Relaxed surfaces of ThRu2P2 (P3221)

Miller indices refer to the conventional cell with roughly a = 6.6 Å, c = 7.1 Å. A slab's termination, or an adsorbate's site, needn't be the most stable one. Unless it was free, the lattice is the bulk crystal's, which may come from another functional.

A (10-11) slab (36 P, 36 Ru and 18 Th atoms), relaxed in r2SCAN:
90
Lattice="6.5855 0 0 0 18.2387 0 0 0 28.9708" pbc="T T F"
P 1.205 3.23 8.003
P 4.799 12.501 8.213
Ru 2.248 1.371 8.805
Ru 3.123 4.248 8.768
P 0.658 8.859 8.802
Ru 5.52 10.499 8.786
P 3.876 17.893 8.835
P 4.884 5.589 8.915
Th 5.205 2.349 9.029
P 1.352 14.583 9.036
Th 2.104 11.463 9.109
Ru 0.479 5.019 9.272
Ru 3.637 14.073 9.299
Ru 5.716 7.465 10.018
Th 2.575 7.129 10.141
Ru 2.372 16.524 10.118
Th 5.858 16.357 10.2
P 1.38 0.353 10.633
P 4.673 9.481 10.602
Ru 3.768 0.599 11.021
Ru 0.481 9.759 10.984
Th 5.263 12.487 11.143
Th 1.917 3.315 11.179
Ru 4.844 4.809 11.194
Ru 1.55 13.941 11.281
P 0.205 5.933 11.439
P 3.53 15.031 11.46
P 4.789 2.598 11.87
P 1.474 11.741 11.884
Ru 6.421 1.039 12.213
Ru 3.132 10.202 12.151
P 1.545 8.648 12.733
P 4.826 17.752 12.793
P 3.584 5.285 13.042
Ru 1.621 6.42 13.132
P 0.293 14.408 13.094
Th 5.219 7.933 13.188
Ru 4.912 15.525 13.183
Th 1.929 17.033 13.207
P 4.713 10.949 13.606
Ru 3.778 1.493 13.72
P 1.412 1.807 13.661
Ru 0.48 10.608 13.686
Ru 2.349 3.837 14.485
Th 5.846 3.837 14.485
Th 2.59 12.956 14.485
Ru 5.637 12.956 14.485
P 1.412 5.867 15.31
Ru 3.778 6.181 15.251
Ru 0.48 15.304 15.285
P 4.713 14.964 15.365
Ru 1.621 1.254 15.839
Th 1.929 8.879 15.764
Ru 4.912 10.387 15.787
Th 5.219 17.979 15.783
P 3.584 2.389 15.929
P 0.293 11.504 15.877
P 4.826 8.16 16.178
P 1.545 17.264 16.238
Ru 6.421 6.634 16.758
Ru 3.132 15.71 16.82
P 4.789 5.076 17.1
P 1.474 14.172 17.087
P 0.205 1.74 17.532
P 3.53 10.881 17.511
Ru 1.55 11.971 17.69
Ru 4.844 2.864 17.777
Th 1.917 4.358 17.791
Th 5.263 13.425 17.828
Ru 3.768 7.075 17.949
Ru 0.481 16.154 17.987
P 1.38 7.321 18.338
P 4.673 16.431 18.369
Th 2.575 0.545 18.83
Th 5.858 9.555 18.771
Ru 2.372 9.388 18.853
Ru 5.716 0.208 18.952
Ru 0.479 2.655 19.699
Ru 3.637 11.839 19.672
Th 5.205 5.324 19.942
P 1.352 11.33 19.935
Th 2.104 14.449 19.861
P 4.884 2.084 20.056
P 3.876 8.02 20.136
Ru 3.123 3.426 20.203
Ru 2.248 6.303 20.166
Ru 5.52 15.414 20.184
P 0.658 17.054 20.168
P 4.799 13.412 20.758
P 1.205 4.444 20.967

A (10-11) slab (18 P, 18 Ru and 9 Th atoms), relaxed in r2SCAN with the first 17 atoms held:
45
Lattice="6.5855 0 0 3.2927 9.1194 0 0 0 28.5329" pbc="T T F"
P 4.801 2.576 11.822
Ru 6.428 1.06 12.26
P 8.094 8.664 12.698
P 3.655 5.273 13.136
Ru 8.31 6.46 13.108
Th 5.273 7.833 13.293
Ru 3.754 1.487 13.625
P 1.422 1.788 13.692
Ru 2.371 3.837 14.485
Th 5.918 3.837 14.485
P 8.007 5.885 15.279
Ru 3.754 6.187 15.346
Th 8.566 8.96 15.678
P 3.655 2.4 15.835
Ru 1.725 1.213 15.863
P 4.801 8.129 16.273
Ru 6.428 6.613 16.711
P 1.225 3.24 8.017
Ru 2.217 1.361 8.811
Ru 3.143 4.258 8.792
P 7.208 8.816 8.792
Th 5.203 2.396 8.983
P 4.905 5.588 8.961
Ru 7.086 5.031 9.284
Th 2.611 7.167 10.14
Ru 5.713 7.461 10.062
P 1.403 0.362 10.686
Ru 3.783 0.628 10.963
Th 1.94 3.327 11.201
Ru 4.901 4.809 11.248
P 6.849 5.946 11.448
P 4.805 5.06 17.104
P 6.886 1.739 17.535
Ru 4.922 2.859 17.657
Th 1.959 4.329 17.783
Ru 3.788 7.039 18.019
P 7.983 7.35 18.258
Th 2.608 0.43 18.831
Ru 5.712 0.257 18.878
Ru 6.976 2.721 19.671
P 4.691 2.231 19.911
Th 5.315 5.32 19.9
Ru 8.723 6.375 20.149
P 3.879 7.987 20.2
P 8.064 4.356 20.719

A (20-21) slab (48 P, 48 Ru and 24 Th atoms), relaxed in r2SCAN:
120
Lattice="6.5855 0 0 0 30.6642 0 0 0 26.2079" pbc="T T F"
P 0.167 1.114 8.279
P 3.762 16.738 8.433
P 5.067 6.974 8.482
P 1.494 4.306 8.627
Ru 3.21 5.797 8.731
Ru 4.913 30.636 8.669
P 4.992 19.938 8.784
Th 1.876 29.39 8.851
Ru 1.988 15.528 9.039
P 1.308 21.895 8.959
P 1.439 26.206 8.953
Ru 0.551 6.313 9.09
P 4.869 11.07 9.07
Th 5.381 14.34 9.069
Th 4.999 3.837 9.208
Ru 5.794 8.965 9.224
Th 2.588 8.783 9.335
P 4.622 28.526 9.333
Ru 3.658 21.588 9.368
Ru 2.225 24.068 9.434
Th 5.757 24.068 9.417
Ru 3.699 26.393 9.433
Ru 0.54 11.31 9.48
Ru 1.609 2.245 9.56
P 1.55 13.391 9.55
Ru 5.261 17.893 9.739
Th 2.127 19.017 9.662
P 3.531 1.129 9.891
P 0.467 16.579 10.189
Ru 6.393 27.386 10.202
Ru 3.247 12.089 10.388
Ru 4.868 6.683 10.909
P 0.273 7.805 10.906
P 3.53 23.132 11.125
Ru 1.559 22.016 11.284
P 1.655 10.789 11.379
P 4.86 26.113 11.378
Th 5.782 0.03 11.468
Th 1.97 5.301 11.478
Ru 3.731 28.199 11.53
P 1.349 28.494 11.461
Ru 2.27 0.072 11.601
P 4.791 13.236 11.583
Ru 3.764 2.576 11.732
Ru 0.575 12.945 11.727
Th 5.237 20.71 11.65
P 1.404 2.284 11.788
Th 2.606 15.374 11.825
Ru 5.693 15.478 11.818
P 4.748 17.667 11.921
Th 5.306 10.247 11.985
Th 1.876 25.516 11.975
P 4.859 4.709 12.073
Ru 0.509 17.95 12.077
Ru 1.706 8.746 12.392
P 1.501 20.077 12.411
Ru 4.968 24.16 12.522
P 3.68 7.659 12.615
P 0.311 23.027 12.89
Ru 6.445 3.379 13.055
Ru 3.152 18.719 13.153
P 3.604 29.736 13.318
P 0.387 14.439 13.593
Ru 1.675 28.602 13.686
P 4.794 2.021 13.797
Ru 4.999 13.352 13.816
Ru 3.802 4.148 14.131
P 1.566 17.389 14.135
Th 2.013 11.851 14.222
Th 5.169 27.246 14.233
P 1.456 4.431 14.287
Ru 2.4 6.62 14.39
Th 5.898 6.724 14.383
P 4.697 19.814 14.419
Ru 3.868 9.153 14.48
Ru 0.471 19.522 14.475
Th 1.944 1.388 14.558
P 1.499 8.862 14.625
Ru 5.562 22.026 14.606
Th 5.263 16.797 14.73
Th 2.489 22.068 14.74
P 4.642 24.268 14.747
Ru 0.438 24.564 14.678
P 4.948 11.309 14.829
P 1.567 26.65 14.83
Ru 4.851 0.082 14.924
P 0.237 29.631 15.083
P 3.566 14.293 15.302
Ru 1.575 15.415 15.299
Ru 6.539 10.009 15.82
P 3.759 5.519 16.019
Ru 3.1 25.376 16.006
P 0.239 20.969 16.317
Th 5.42 3.081 16.546
Ru 1.968 4.205 16.468
Ru 4.902 19.853 16.648
P 4.843 8.707 16.658
Ru 3.833 10.788 16.728
Ru 0.365 0.51 16.84
Ru 0.406 26.369 16.775
Th 2.464 28.694 16.791
Ru 5.518 28.695 16.773
Th 5.881 13.315 16.873
P 1.329 24.236 16.875
Ru 2.502 13.133 16.984
Th 1.706 18.261 17
Th 2.088 7.758 17.139
P 1.577 11.028 17.138
Ru 3.843 15.785 17.118
P 4.601 0.203 17.249
Ru 5.281 6.571 17.169
P 4.732 26.556 17.254
P 1.7 2.16 17.424
Th 5.168 23.372 17.357
Ru 6.502 16.301 17.477
Ru 1.62 22.126 17.539
P 4.786 17.792 17.581
P 1.774 15.124 17.726
P 0.47 5.36 17.775
P 3.459 20.984 17.929

A (10-12) slab (24 P, 24 Ru and 12 Th atoms), relaxed in r2SCAN:
60
Lattice="6.5855 0 0 0 13.444 0 0 0 27.8595" pbc="T T F"
P 1.49 11.557 7.876
Ru 3.655 11.89 8.104
P 0.639 6.683 8.674
Ru 5.459 8.174 9.201
P 4.764 10.267 9.243
P 4.77 0.029 9.339
Th 1.891 0.759 9.391
Ru 6.435 11.897 9.42
Ru 5.688 5.054 9.546
Th 2.613 4.809 9.683
Th 2.003 9.194 9.682
Ru 4.723 2.264 9.803
P 0.257 3.117 10.078
P 4.659 6.758 10.658
Ru 3.762 11.747 10.839
Ru 0.546 6.911 11.052
P 1.375 11.914 11.062
P 3.506 2.095 11.603
Ru 1.507 3.024 12.095
Th 5.338 9.508 12.102
Th 5.823 0.296 12.311
Ru 3.158 6.857 12.334
Ru 2.308 0.196 12.414
Th 5.332 4.425 12.498
P 1.541 5.267 12.452
P 1.552 8.436 12.557
Ru 1.77 10.641 12.869
P 3.668 11.85 13.214
Ru 3.793 2.13 13.941
Ru 0.501 6.842 13.918
P 4.747 7.206 13.899
P 1.455 1.766 13.96
P 0.375 10.565 14.646
Ru 5.063 11.774 14.991
P 4.845 0.536 15.303
P 4.834 3.704 15.407
Th 2.04 4.546 15.361
Ru 5.601 8.775 15.445
Ru 6.451 2.114 15.525
Th 2.53 8.676 15.548
Ru 4.799 5.948 15.765
Th 2.046 12.907 15.757
P 0.213 6.877 16.257
Ru 3.839 2.06 16.807
P 4.668 10.501 16.798
Ru 0.47 10.669 17.021
P 1.366 2.213 17.201
P 3.55 5.854 17.781
Ru 1.43 6.707 18.057
Th 5.906 4.163 18.176
Th 5.296 13.222 18.178
Ru 2.395 3.918 18.313
Ru 3.142 10.519 18.44
Th 5.184 8.213 18.468
P 1.477 8.942 18.52
P 1.471 12.149 18.617
Ru 2.167 0.798 18.658
P 3.932 2.288 19.185
Ru 0.362 10.526 19.755
P 4.782 10.859 19.983

A (10-10) slab (12 P, 12 Ru and 6 Th atoms), relaxed in r2SCAN with the first 12 atoms held:
30
Lattice="6.5855 0 0 0 7.1159 0 0 0 26.3646" pbc="T T F"
Ru 2.371 2.372 11.562
Th 5.918 2.372 11.562
Ru 6.428 5.93 11.562
P 1.422 0.277 12.224
Ru 3.754 0 12.36
P 4.801 5.021 12.851
P 3.655 2.095 13.513
Th 1.98 4.744 13.835
Ru 1.725 1.186 14.277
Ru 5.018 3.558 14.55
Th 5.273 0 14.992
P 0.362 2.649 15.314
P 0.4 2.171 7.832
Th 5.637 4.712 8.477
Ru 5.146 1.277 8.748
Ru 1.736 3.66 8.869
Th 2.018 0.16 9.336
P 3.686 2.722 9.558
P 4.8 6.86 10.277
Ru 3.822 4.747 10.773
P 1.454 4.512 10.873
P 1.573 6.813 15.968
Ru 0.46 4.735 16.395
P 4.673 4.435 16.64
Ru 5.547 2.282 17.115
Th 2.425 2.239 17.311
Ru 3.093 5.907 17.33
Ru 0.422 7.074 17.891
P 4.729 0.332 17.982
P 1.315 4.982 18.52
